Relaxed surfaces of Ba2LuO3H (P4/nmm)

Miller indices refer to the conventional cell with roughly a = 4.3 Å, c = 13.7 Å. A slab's termination, or an adsorbate's site, needn't be the most stable one. Unless it was free, the lattice is the bulk crystal's, which may come from another functional.

A (001) slab (4 Ba, 2 H, 2 Lu and 6 O atoms), relaxed in r2SCAN+rVV10:
14
Lattice="4.2793 0 0 0 4.2793 0 0 0 27.3318" pbc="T T F"
H 1.07 1.07 7.939
Ba 3.209 3.209 8.492
O 3.209 1.07 10.104
O 1.07 3.209 10.104
Lu 1.07 1.07 10.411
Ba 3.209 3.209 12.274
O 1.07 1.07 12.529
O 3.209 3.209 14.803
Ba 1.07 1.07 15.058
Lu 3.209 3.209 16.921
O 3.209 1.07 17.228
O 1.07 3.209 17.228
Ba 1.07 1.07 18.84
H 3.209 3.209 19.393
